Relaxed structures from a DFT study of interstitial Cu at the threading edge (a-type) dislocation in GaN (P63mc)

They can include metastable forms and reference structures, such as a clean host or a free molecule. Learned potentials proposed many of the starting structures, and made any amorphous part.

The defect in the dipole's cell (CuGa340N340, charge +1), relaxed in r2SCAN:
681
Lattice="27.1054 0 -0.0001 1.511 27.6512 -0.0001 0 0 10.3674" pbc="T T T"
Ga 19.521 1.547 0
Ga 16.189 1.609 0
Ga 22.86 1.6 0
Ga 12.815 1.776 0
Ga 26.253 1.763 0
Ga 2.56 1.947 -0.001
Ga 9.423 1.957 -0.001
Ga 7.866 4.759 0
Ga 17.973 9.8 0
Ga 21.073 9.768 0
Ga 24.165 9.845 0
Ga 14.907 9.934 0
Ga 27.197 10.037 -0.001
Ga 19.518 12.537 0.002
Ga 22.58 12.56 0.002
Ga 16.486 12.674 0.001
Ga 25.598 12.748 0
Ga 18.023 15.388 0.005
Ga 24.047 15.434 0.005
Ga 15.062 15.654 0.001
Ga 26.996 15.759 0
Ga 12.069 15.858 0.001
Ga 2.905 15.969 0.001
Ga 9.043 16.011 0.001
Ga 5.972 16.053 0
Ga 19.571 18.041 0.021
Ga 22.489 18.066 0.021
Ga 13.663 18.606 0.005
Ga 1.306 18.685 0.005
Ga 10.606 18.748 0.003
Ga 4.394 18.797 0.002
Ga 7.506 18.817 0.002
Ga 18.507 21.146 0.018
Ga 23.553 21.178 0.02
Ga 15.41 21.321 0.015
Ga 26.663 21.37 0.015
Ga 2.719 21.505 0.004
Ga 12.272 21.463 0.004
Ga 5.909 21.567 0.002
Ga 9.099 21.551 0.002
Ga 21.034 23.662 0.03
Ga 17.478 23.926 0.01
Ga 24.596 23.948 0.01
Ga 14.105 24.105 0.005
Ga 27.988 24.132 0.005
Ga 10.79 24.245 0.002
Ga 4.215 24.262 0.002
Ga 7.506 24.3 0.001
Ga 19.342 26.481 0.004
Ga 22.723 26.484 0.004
Ga 15.925 26.675 0.004
Ga 26.157 26.682 0.004
Ga 2.457 26.861 0.002
Ga 12.54 26.856 0.002
Ga 5.84 27.009 0
Ga 9.171 27.007 0
Cu 21.026 20.433 0.516
N 2.092 7.361 1.95
N 5.212 7.798 1.948
N 6.78 7.808 1.949
N 17.977 9.812 1.945
N 21.077 9.777 1.944
N 24.169 9.856 1.943
N 14.906 9.95 1.946
N 11.878 10.143 1.944
N 27.21 10.051 1.941
N 3.035 10.376 1.921
N 8.943 10.418 1.922
N 5.988 10.65 1.897
N 19.525 12.557 1.936
N 22.573 12.579 1.936
N 16.5 12.698 1.942
N 25.583 12.77 1.939
N 13.508 12.912 1.944
N 1.436 13.066 1.936
N 10.532 13.134 1.937
N 4.438 13.293 1.928
N 7.527 13.314 1.928
N 21.036 15.286 1.916
N 18.039 15.419 1.937
N 24.029 15.465 1.936
N 15.077 15.68 1.945
N 26.978 15.78 1.941
N 12.083 15.878 1.943
N 2.89 15.99 1.939
N 9.056 16.031 1.94
N 5.971 16.069 1.939
N 19.563 18.085 1.936
N 22.495 18.106 1.936
N 16.675 18.436 1.941
N 25.38 18.496 1.94
N 13.668 18.623 1.948
N 1.301 18.699 1.946
N 4.391 18.805 1.946
N 7.51 18.825 1.946
N 10.613 18.76 1.947
N 19.521 1.524 1.965
N 16.193 1.583 1.966
N 22.857 1.57 1.966
N 12.816 1.75 1.965
N 26.253 1.731 1.964
N 2.563 1.919 1.966
N 9.42 1.933 1.967
N 5.995 2.097 1.973
N 17.883 4.274 1.959
N 21.163 4.26 1.959
N 24.47 4.333 1.959
N 14.588 4.369 1.96
N 0.73 4.498 1.962
N 11.243 4.537 1.963
N 4.169 4.712 1.97
N 7.818 4.731 1.971
N 19.524 7.006 1.952
N 22.732 7.028 1.952
N 16.324 7.07 1.953
N 25.953 7.143 1.952
N 13.122 7.21 1.954
N 9.893 7.413 1.951
N 18.48 21.16 1.974
N 23.572 21.185 1.975
N 15.425 21.313 1.966
N 26.645 21.357 1.966
N 2.712 21.497 1.956
N 9.103 21.547 1.954
N 12.281 21.459 1.956
N 5.908 21.561 1.954
N 21.032 23.619 1.996
N 17.484 23.895 1.973
N 24.588 23.913 1.973
N 14.113 24.077 1.965
N 27.98 24.098 1.964
N 4.211 24.238 1.962
N 10.796 24.224 1.962
N 7.507 24.282 1.961
N 19.348 26.45 1.975
N 22.717 26.451 1.975
N 15.931 26.642 1.968
N 26.151 26.643 1.968
N 2.452 26.827 1.965
N 12.545 26.826 1.965
N 5.835 26.981 1.966
N 9.177 26.98 1.966
Ga 19.834 19.925 2.475
Ga 22.222 19.945 2.476
Ga 17.85 0.669 2.593
Ga 21.193 0.669 2.593
Ga 14.467 0.833 2.594
Ga 24.591 0.831 2.594
Ga 0.894 1.012 2.594
Ga 11.079 1.015 2.594
Ga 4.311 1.183 2.591
Ga 7.678 1.184 2.591
Ga 16.218 3.435 2.591
Ga 19.52 3.376 2.592
Ga 22.83 3.42 2.591
Ga 12.88 3.592 2.592
Ga 26.187 3.569 2.592
Ga 2.485 3.759 2.596
Ga 9.498 3.776 2.596
Ga 5.996 3.975 2.596
Ga 17.908 6.118 2.591
Ga 21.134 6.103 2.591
Ga 14.686 6.214 2.59
Ga 24.373 6.174 2.59
Ga 0.529 6.333 2.589
Ga 11.449 6.378 2.59
Ga 3.82 6.535 2.59
Ga 8.175 6.556 2.592
Ga 19.519 8.842 2.593
Ga 16.4 8.91 2.594
Ga 22.649 8.863 2.593
Ga 25.758 8.977 2.594
Ga 13.322 9.053 2.594
Ga 1.702 9.184 2.595
Ga 10.29 9.245 2.595
Ga 4.612 9.553 2.587
Ga 7.378 9.57 2.587
Ga 17.976 11.64 2.593
Ga 21.057 11.601 2.592
Ga 24.134 11.683 2.592
Ga 14.94 11.79 2.593
Ga 27.156 11.889 2.591
Ga 11.943 11.993 2.591
Ga 3.01 12.194 2.59
Ga 8.972 12.238 2.59
Ga 5.989 12.405 2.589
Ga 19.508 14.368 2.589
Ga 22.578 14.389 2.588
Ga 16.486 14.526 2.593
Ga 25.594 14.596 2.592
Ga 13.515 14.758 2.591
Ga 1.446 14.893 2.591
Ga 10.524 14.964 2.591
Ga 4.451 15.095 2.593
Ga 7.507 15.116 2.592
Ga 21.036 17.069 2.577
Ga 18.027 17.233 2.592
Ga 24.043 17.277 2.592
Ga 15.107 17.525 2.591
Ga 26.959 17.614 2.591
Ga 12.098 17.714 2.593
Ga 2.877 17.81 2.594
Ga 5.957 17.888 2.593
Ga 9.046 17.853 2.593
Ga 16.896 20.258 2.613
Ga 25.168 20.311 2.614
Ga 1.169 20.522 2.598
Ga 13.805 20.455 2.597
Ga 4.33 20.631 2.593
Ga 10.668 20.59 2.593
Ga 7.503 20.652 2.592
Ga 19.119 22.921 2.593
Ga 22.947 22.942 2.594
Ga 15.729 23.133 2.59
Ga 26.351 23.172 2.591
Ga 2.584 23.324 2.591
Ga 12.412 23.29 2.591
Ga 5.871 23.394 2.591
Ga 9.137 23.381 2.591
Ga 21.032 25.538 2.593
Ga 17.586 25.729 2.597
Ga 24.486 25.743 2.597
Ga 14.192 25.91 2.594
Ga 27.9 25.928 2.595
Ga 4.176 26.077 2.592
Ga 7.506 26.124 2.591
Ga 10.828 26.065 2.592
N 17.913 6.122 4.544
N 21.128 6.109 4.544
N 14.711 6.214 4.543
N 24.347 6.18 4.543
N 0.447 6.325 4.539
N 11.534 6.365 4.54
N 3.561 6.494 4.519
N 8.438 6.513 4.52
N 19.516 8.839 4.537
N 16.403 8.902 4.537
N 22.643 8.86 4.536
N 13.341 9.039 4.536
N 25.741 8.967 4.534
N 1.662 9.167 4.529
N 10.333 9.223 4.531
N 4.539 9.539 4.498
N 7.453 9.556 4.499
N 17.968 11.628 4.532
N 21.056 11.592 4.531
N 24.14 11.672 4.531
N 14.936 11.778 4.535
N 27.159 11.879 4.532
N 11.941 11.975 4.534
N 3.004 12.192 4.521
N 8.978 12.233 4.522
N 5.989 12.37 4.509
N 19.5 14.348 4.522
N 22.587 14.37 4.521
N 16.488 14.523 4.532
N 25.594 14.595 4.53
N 13.513 14.743 4.536
N 1.448 14.888 4.53
N 10.52 14.955 4.532
N 4.455 15.08 4.526
N 7.5 15.101 4.527
N 21.038 17.011 4.495
N 18.071 17.244 4.523
N 24.001 17.291 4.524
N 15.137 17.516 4.54
N 26.931 17.611 4.537
N 12.111 17.705 4.54
N 2.864 17.804 4.537
N 9.045 17.845 4.537
N 5.951 17.883 4.536
N 20.238 19.869 4.465
N 21.821 19.883 4.465
N 4.306 20.634 4.547
N 10.69 20.589 4.548
N 7.502 20.655 4.546
N 17.846 0.689 4.561
N 21.196 0.691 4.56
N 14.47 0.852 4.558
N 24.587 0.855 4.557
N 0.89 1.038 4.558
N 11.083 1.035 4.558
N 4.314 1.214 4.561
N 7.674 1.213 4.562
N 16.219 3.449 4.553
N 19.519 3.39 4.553
N 22.828 3.438 4.552
N 12.889 3.604 4.553
N 26.177 3.587 4.552
N 2.47 3.772 4.559
N 9.512 3.786 4.56
N 5.996 4.034 4.572
N 17.104 20.248 4.567
N 24.964 20.303 4.566
N 13.88 20.45 4.554
N 28.203 20.521 4.553
N 19.196 22.938 4.566
N 22.872 22.96 4.566
N 15.767 23.136 4.559
N 26.315 23.18 4.558
N 2.567 23.337 4.554
N 12.427 23.299 4.555
N 5.866 23.406 4.552
N 9.14 23.391 4.552
N 21.032 25.568 4.572
N 17.598 25.739 4.566
N 24.474 25.757 4.565
N 14.199 25.926 4.559
N 27.892 25.949 4.558
N 4.175 26.1 4.557
N 7.505 26.142 4.556
N 10.828 26.085 4.557
Ga 4.885 7.716 5.083
Ga 7.111 7.731 5.085
Ga 19.642 18.097 5.133
Ga 22.419 18.118 5.135
Ga 19.521 1.549 5.184
Ga 16.188 1.61 5.184
Ga 22.86 1.601 5.184
Ga 12.817 1.773 5.184
Ga 26.251 1.759 5.184
Ga 2.558 1.944 5.183
Ga 9.424 1.954 5.183
Ga 5.996 2.131 5.18
Ga 17.882 4.288 5.181
Ga 21.162 4.276 5.181
Ga 14.593 4.383 5.179
Ga 24.465 4.352 5.179
Ga 0.711 4.512 5.177
Ga 11.262 4.547 5.176
Ga 4.123 4.74 5.183
Ga 7.866 4.758 5.184
Ga 19.522 7.008 5.181
Ga 22.719 7.031 5.18
Ga 16.334 7.071 5.18
Ga 25.91 7.144 5.178
Ga 13.167 7.207 5.177
Ga 1.946 7.352 5.177
Ga 10.043 7.401 5.178
Ga 17.973 9.801 5.184
Ga 21.074 9.767 5.183
Ga 24.165 9.846 5.184
Ga 14.909 9.938 5.183
Ga 27.195 10.041 5.183
Ga 11.895 10.128 5.182
Ga 3.013 10.374 5.177
Ga 8.968 10.415 5.177
Ga 5.99 10.574 5.165
Ga 19.517 12.536 5.184
Ga 22.58 12.558 5.184
Ga 16.492 12.685 5.183
Ga 25.591 12.759 5.182
Ga 13.498 12.892 5.183
Ga 1.447 13.054 5.181
Ga 10.525 13.121 5.182
Ga 4.453 13.264 5.181
Ga 7.514 13.284 5.181
Ga 21.038 15.247 5.184
Ga 18.047 15.411 5.178
Ga 24.023 15.457 5.178
Ga 15.071 15.66 5.185
Ga 26.987 15.765 5.184
Ga 12.074 15.86 5.185
Ga 2.901 15.972 5.185
Ga 9.044 16.013 5.185
Ga 5.971 16.054 5.184
Ga 16.714 18.412 5.194
Ga 25.345 18.476 5.195
Ga 13.686 18.605 5.189
Ga 1.285 18.684 5.189
Ga 10.615 18.748 5.187
Ga 4.385 18.797 5.187
Ga 7.506 18.816 5.186
Ga 18.828 21.117 5.157
Ga 23.232 21.142 5.158
Ga 15.539 21.3 5.176
Ga 26.536 21.349 5.177
Ga 2.677 21.498 5.185
Ga 9.11 21.549 5.185
Ga 12.316 21.456 5.185
Ga 5.899 21.565 5.185
Ga 21.032 23.697 5.195
Ga 17.508 23.9 5.192
Ga 24.565 23.921 5.193
Ga 14.125 24.089 5.186
Ga 27.968 24.114 5.187
Ga 10.798 24.238 5.185
Ga 4.208 24.255 5.185
Ga 7.506 24.295 5.184
Ga 19.343 26.489 5.187
Ga 22.722 26.492 5.187
Ga 15.932 26.667 5.188
Ga 26.15 26.672 5.188
Ga 12.545 26.849 5.185
Ga 2.452 26.854 5.186
Ga 5.838 27.006 5.183
Ga 9.173 27.003 5.183
N 19.521 1.522 7.149
N 22.856 1.568 7.15
N 12.818 1.747 7.148
N 26.251 1.728 7.148
N 2.562 1.918 7.149
N 17.883 4.273 7.143
N 21.163 4.259 7.142
N 24.47 4.332 7.143
N 14.589 4.368 7.144
N 0.73 4.497 7.145
N 11.243 4.536 7.146
N 19.524 7.005 7.136
N 22.732 7.027 7.136
N 16.324 7.07 7.137
N 25.953 7.142 7.136
N 13.122 7.21 7.138
N 2.092 7.361 7.133
N 9.893 7.414 7.135
N 5.212 7.798 7.131
N 6.78 7.809 7.133
N 17.977 9.811 7.128
N 21.077 9.775 7.127
N 24.169 9.855 7.127
N 14.907 9.951 7.129
N 11.879 10.144 7.127
N 27.209 10.053 7.125
N 3.034 10.377 7.105
N 8.943 10.419 7.106
N 5.988 10.651 7.081
N 19.525 12.554 7.119
N 22.573 12.576 7.119
N 16.503 12.701 7.124
N 25.579 12.775 7.121
N 13.51 12.915 7.128
N 1.434 13.068 7.12
N 10.533 13.135 7.121
N 4.437 13.294 7.111
N 7.526 13.314 7.111
N 21.036 15.278 7.108
N 18.05 15.422 7.111
N 24.016 15.469 7.11
N 15.084 15.685 7.129
N 26.971 15.785 7.125
N 12.087 15.88 7.127
N 2.886 15.992 7.123
N 9.057 16.032 7.123
N 5.97 16.07 7.122
N 19.603 18.089 7.06
N 22.45 18.117 7.062
N 16.7 18.438 7.135
N 25.354 18.499 7.135
N 13.68 18.624 7.131
N 1.288 18.7 7.129
N 4.386 18.805 7.129
N 7.51 18.824 7.129
N 10.618 18.761 7.13
N 18.669 21.134 7.093
N 23.392 21.16 7.092
N 15.462 21.32 7.122
N 26.61 21.364 7.121
N 2.699 21.496 7.134
N 9.106 21.547 7.136
N 12.294 21.459 7.134
N 5.905 21.561 7.135
N 14.118 24.073 7.147
N 27.975 24.093 7.146
N 4.209 24.236 7.144
N 10.798 24.223 7.145
N 7.507 24.281 7.144
N 2.451 26.824 7.148
N 12.547 26.824 7.148
N 5.834 26.98 7.15
N 9.177 26.979 7.15
N 16.194 1.581 7.15
N 9.42 1.932 7.15
N 5.995 2.096 7.156
N 4.168 4.712 7.153
N 7.818 4.731 7.155
N 21.032 23.617 7.181
N 17.503 23.869 7.158
N 24.57 23.887 7.158
N 19.35 26.447 7.159
N 22.715 26.448 7.159
N 15.936 26.634 7.151
N 26.147 26.635 7.151
Ga 17.85 0.667 7.777
Ga 21.193 0.667 7.777
Ga 14.469 0.829 7.777
Ga 24.589 0.827 7.777
Ga 0.894 1.011 7.777
Ga 11.08 1.014 7.777
Ga 4.311 1.183 7.774
Ga 7.678 1.184 7.774
Ga 16.218 3.434 7.775
Ga 19.52 3.375 7.775
Ga 22.83 3.419 7.775
Ga 12.881 3.59 7.775
Ga 26.186 3.568 7.775
Ga 2.485 3.758 7.779
Ga 9.498 3.776 7.779
Ga 5.996 3.975 7.779
Ga 17.908 6.117 7.775
Ga 21.134 6.102 7.775
Ga 14.686 6.213 7.774
Ga 24.373 6.173 7.774
Ga 0.529 6.333 7.773
Ga 11.449 6.378 7.773
Ga 3.819 6.535 7.773
Ga 8.175 6.557 7.775
Ga 19.519 8.841 7.777
Ga 16.4 8.91 7.778
Ga 22.65 8.862 7.777
Ga 25.758 8.976 7.778
Ga 13.322 9.053 7.777
Ga 1.701 9.185 7.778
Ga 10.291 9.245 7.778
Ga 4.611 9.554 7.77
Ga 7.378 9.571 7.77
Ga 17.976 11.639 7.777
Ga 21.057 11.598 7.776
Ga 24.134 11.682 7.777
Ga 14.941 11.792 7.776
Ga 27.154 11.892 7.774
Ga 11.944 11.994 7.775
Ga 3.009 12.196 7.773
Ga 8.972 12.239 7.773
Ga 5.988 12.405 7.773
Ga 19.506 14.358 7.778
Ga 22.579 14.38 7.778
Ga 16.49 14.527 7.776
Ga 25.589 14.599 7.774
Ga 13.518 14.76 7.776
Ga 1.442 14.896 7.775
Ga 10.526 14.966 7.775
Ga 4.449 15.096 7.776
Ga 7.507 15.117 7.776
Ga 21.035 17.046 7.774
Ga 18.037 17.216 7.776
Ga 24.03 17.262 7.776
Ga 15.113 17.526 7.783
Ga 26.952 17.616 7.783
Ga 12.104 17.716 7.777
Ga 2.871 17.812 7.778
Ga 5.955 17.889 7.776
Ga 9.048 17.854 7.776
Ga 16.897 20.271 7.779
Ga 25.165 20.327 7.778
Ga 1.157 20.525 7.773
Ga 13.818 20.458 7.772
Ga 4.325 20.632 7.773
Ga 10.673 20.591 7.773
Ga 7.503 20.653 7.774
Ga 19.149 22.922 7.8
Ga 22.919 22.943 7.799
Ga 15.732 23.138 7.78
Ga 26.349 23.177 7.78
Ga 2.582 23.324 7.775
Ga 12.413 23.29 7.774
Ga 5.871 23.393 7.774
Ga 9.137 23.381 7.774
Ga 21.032 25.537 7.782
Ga 17.591 25.718 7.776
Ga 24.482 25.732 7.776
Ga 14.192 25.909 7.776
Ga 27.9 25.926 7.777
Ga 4.176 26.076 7.775
Ga 7.506 26.123 7.774
Ga 10.829 26.065 7.775
Ga 19.619 19.758 7.881
Ga 22.44 19.785 7.884
N 17.848 0.684 9.745
N 21.194 0.686 9.745
N 14.467 0.857 9.74
N 24.589 0.861 9.739
N 0.892 1.043 9.74
N 11.081 1.04 9.741
N 4.315 1.217 9.745
N 7.674 1.216 9.745
N 16.22 3.449 9.736
N 19.519 3.388 9.736
N 22.827 3.438 9.736
N 12.889 3.606 9.736
N 26.177 3.59 9.735
N 2.471 3.774 9.742
N 9.512 3.787 9.743
N 17.913 6.122 9.728
N 21.127 6.109 9.728
N 14.711 6.213 9.727
N 24.347 6.179 9.726
N 0.447 6.326 9.722
N 11.534 6.365 9.723
N 3.562 6.493 9.702
N 8.438 6.513 9.703
N 19.516 8.839 9.721
N 16.404 8.901 9.721
N 22.642 8.86 9.72
N 13.339 9.036 9.719
N 25.741 8.967 9.717
N 1.664 9.165 9.712
N 10.332 9.222 9.714
N 4.54 9.538 9.682
N 7.453 9.555 9.683
N 17.968 11.628 9.716
N 21.056 11.593 9.715
N 24.139 11.671 9.715
N 14.931 11.771 9.717
N 27.164 11.872 9.714
N 11.939 11.972 9.718
N 3.007 12.189 9.704
N 8.977 12.231 9.705
N 5.99 12.369 9.693
N 19.499 14.352 9.708
N 22.589 14.374 9.708
N 16.471 14.503 9.712
N 25.611 14.576 9.711
N 13.504 14.738 9.719
N 1.455 14.882 9.713
N 10.516 14.952 9.715
N 4.458 15.078 9.709
N 7.5 15.099 9.71
N 21.038 17.052 9.687
N 18.019 17.196 9.699
N 24.052 17.243 9.699
N 15.106 17.506 9.723
N 26.961 17.601 9.721
N 12.095 17.701 9.722
N 2.879 17.8 9.719
N 9.04 17.843 9.72
N 5.955 17.88 9.719
N 19.635 19.804 9.69
N 22.43 19.833 9.693
N 16.868 20.272 9.723
N 25.199 20.331 9.722
N 1.175 20.524 9.726
N 13.799 20.452 9.727
N 4.33 20.634 9.726
N 10.664 20.589 9.727
N 7.501 20.654 9.727
N 15.732 23.15 9.748
N 26.349 23.194 9.747
N 2.581 23.343 9.738
N 12.413 23.305 9.739
N 5.87 23.409 9.735
N 9.136 23.394 9.735
N 17.588 25.753 9.743
N 24.485 25.772 9.742
N 14.191 25.937 9.741
N 27.9 25.961 9.74
N 4.179 26.106 9.74
N 7.505 26.146 9.739
N 10.825 26.091 9.74
N 5.996 4.036 9.755
N 19.133 22.926 9.764
N 22.936 22.953 9.763
N 21.032 25.542 9.759
Ga 4.886 7.715 10.266
Ga 7.111 7.731 10.269
Ga 5.99 10.573 10.348
Ga 5.996 2.133 10.364
Ga 17.883 4.288 10.365
Ga 21.161 4.276 10.365
Ga 14.593 4.383 10.363
Ga 24.464 4.352 10.363
Ga 0.712 4.513 10.36
Ga 11.262 4.548 10.36
Ga 4.123 4.741 10.366
Ga 19.522 7.008 10.365
Ga 22.718 7.031 10.364
Ga 16.335 7.07 10.364
Ga 25.91 7.143 10.361
Ga 13.167 7.206 10.361
Ga 1.947 7.351 10.361
Ga 10.042 7.401 10.361
Ga 11.894 10.126 10.366
Ga 3.014 10.373 10.36
Ga 8.968 10.414 10.361
Ga 13.495 12.889 10.366
Ga 1.449 13.051 10.364
Ga 10.524 13.12 10.365
Ga 4.454 13.262 10.364
Ga 7.514 13.283 10.364
Ga 21.038 15.262 10.364
Ga 16.678 18.415 10.365
Ga 25.38 18.48 10.365
